Relaxed crystal structures

Sc3InS6 (Fdd2), relaxed in r2SCAN+rVV10:
{"group": "Fdd2", "cell": {"a": 10.379, "b": 7.415, "c": 22.299}, "sites": [["In", "8a", 0, 0, 0.0833], ["Sc", "8a", 0, 0, 0.2547], ["Sc", "8a", 0, 0, 0.7497], ["Sc", "8a", 0, 0, 0.9188], ["S", "16b", 0.0002, 0.2476, 0.0003], ["S", "16b", 0.0046, 0.2429, 0.1735], ["S", "16b", 0.0019, 0.2576, 0.3338]]}

Ag2InTe3 (C2/m), relaxed in r2SCAN+rVV10:
{"group": "C2/m", "cell": {"a": 8.018, "b": 13.885, "c": 20.95, "beta": 90.42}, "sites": [["In", "4i", 0.6535, 0, 0.0606], ["Ag", "8j", 0.6231, 0.336, 0.0508], ["Te", "4i", 0.3033, 0, 0.0801], ["Te", "8j", 0.3027, 0.3232, 0.0923], ["Ag", "4i", 0.331, 0, 0.2192], ["In", "8j", 0.3327, 0.3324, 0.2286], ["Te", "4i", 0.6582, 0, 0.2672], ["Te", "8j", 0.6692, 0.3375, 0.2691], ["Ag", "4i", 0.6648, 0, 0.404], ["Ag", "8j", 0.665, 0.3334, 0.4052], ["Te", "4i", -0.0016, 0, 0.4344], ["Te", "8j", -0.0009, 0.3334, 0.4343]]}

Ag2InTe3 (P-1), no spin, relaxed in r2SCAN+rVV10:
{"group": "P-1", "cell": {"a": 9.124, "b": 9.188, "c": 20.585, "alpha": 90.49, "beta": 89.04, "gamma": 119.35}, "sites": [["In", "2i", 0.6643, 0.3071, 0.0466], ["Ag", "2i", 0.1396, 0.2659, 0.0304], ["Ag", "2i", 0.2472, 0.8128, 0.092], ["Ag", "2i", 0.7039, 0.7832, 0.0878], ["Te", "2i", 0.3227, 0.1345, 0.0888], ["Te", "2i", 0.821, 0.1225, 0.0859], ["Te", "2i", 0.3615, 0.5942, 0.0809], ["Te", "2i", 0.8909, 0.6278, 0.0941], ["In", "2i", 0.3247, 0.171, 0.2253], ["In", "2i", 0.8141, 0.1644, 0.2213], ["Ag", "2i", 0.306, 0.6817, 0.2087], ["Ag", "2i", 0.7883, 0.6912, 0.2143], ["Te", "2i", 0.1563, 0.3514, 0.2611], ["Te", "2i", 0.6616, 0.3562, 0.265], ["Te", "2i", 0.1334, 0.8323, 0.2649], ["Te", "2i", 0.6237, 0.8417, 0.2688], ["Ag", "2i", 0.2076, 0.3442, 0.3927], ["Ag", "2i", 0.6696, 0.278, 0.3941], ["In", "2i", 0.1982, 0.827, 0.3979], ["Ag", "2i", 0.713, 0.7802, 0.3876], ["Te", "2i", 0.0248, 0.0048, 0.4322], ["Te", "2i", 0.5355, -0.043, 0.4366], ["Te", "2i", 0.0092, 0.4802, 0.4326], ["Te", "2i", 0.5252, 0.4682, 0.4356]]}
